Relaxed surfaces of HgAl2Te4 (I-4)

Miller indices refer to the conventional cell with roughly a = 6.1 Å, c = 11.7 Å. A slab's termination, or an adsorbate's site, needn't be the most stable one. Unless it was free, the lattice is the bulk crystal's, which may come from another functional.

A (100) slab (8 Al, 4 Hg and 16 Te atoms), relaxed in r2SCAN+rVV10:
28
Lattice="6.0634 0 0 0 11.6206 0 0 0 26.744" pbc="T T F"
Te 4.172 1.252 6.77
Te 1.533 4.42 7.022
Al 3.046 2.838 8.416
Hg 5.802 0.661 8.789
Al 0.401 5.37 9.036
Te 1.504 7.475 10.035
Te 4.602 4.115 10.214
Te 4.474 10.016 10.213
Te 1.647 1.695 10.42
Hg 3.035 5.846 11.826
Al 6.055 8.718 11.825
Al 3.056 11.553 11.76
Te 4.528 1.6 13.191
Te 1.334 4.194 13.383
Te 1.698 10.004 13.361
Te 4.567 7.41 13.553
Hg 6.06 0.035 14.918
Al 3.041 2.908 14.919
Al 6.039 5.742 14.984
Te 1.385 7.506 16.324
Te 4.621 4.206 16.531
Te 4.493 9.925 16.53
Te 1.527 1.665 16.709
Al 2.631 11.18 17.708
Hg 3.293 6.472 17.955
Al 6.049 8.649 18.328
Te 1.499 10.23 19.722
Te 4.923 7.062 19.974

A (100) slab (12 Al, 6 Hg and 24 Te atoms), relaxed in r2SCAN+rVV10 with the first 16 atoms held:
42
Lattice="6.0634 0 0 0 11.6206 0 0 0 32.8074" pbc="T T F"
Te 1.337 4.182 13.367
Te 1.694 9.992 13.377
Te 4.543 7.439 13.551
Hg 0 0 14.888
Al 3.032 2.905 14.888
Al 0 5.81 14.888
Te 1.521 7.439 16.225
Te 4.726 4.182 16.409
Te 4.369 9.992 16.399
Te 1.511 1.629 16.582
Al 3.032 0 17.92
Hg 3.032 5.81 17.92
Al 0 8.715 17.92
Te 4.552 1.629 19.257
Te 1.337 4.182 19.431
Te 1.694 9.992 19.44
Te 4.148 1.255 6.758
Te 1.526 4.436 7.009
Al 3.028 2.844 8.408
Hg 5.78 0.666 8.775
Al 0.389 5.385 9.02
Te 1.494 7.48 10.036
Te 4.595 4.122 10.199
Te 4.465 10.023 10.209
Te 1.629 1.687 10.406
Hg 3.033 5.844 11.816
Al 6.05 8.734 11.821
Al 3.04 11.551 11.759
Te 4.526 1.599 13.159
Te 4.569 7.409 19.648
Hg 6.062 0.033 20.992
Al 3.045 2.924 20.986
Al 6.055 5.741 21.048
Te 1.403 7.498 22.402
Te 4.63 4.213 22.599
Te 4.5 9.933 22.609
Te 1.538 1.67 22.772
Al 2.642 11.195 23.787
Hg 3.315 6.476 24.033
Al 0.004 8.654 24.4
Te 1.505 10.246 25.798
Te 4.947 7.065 26.049
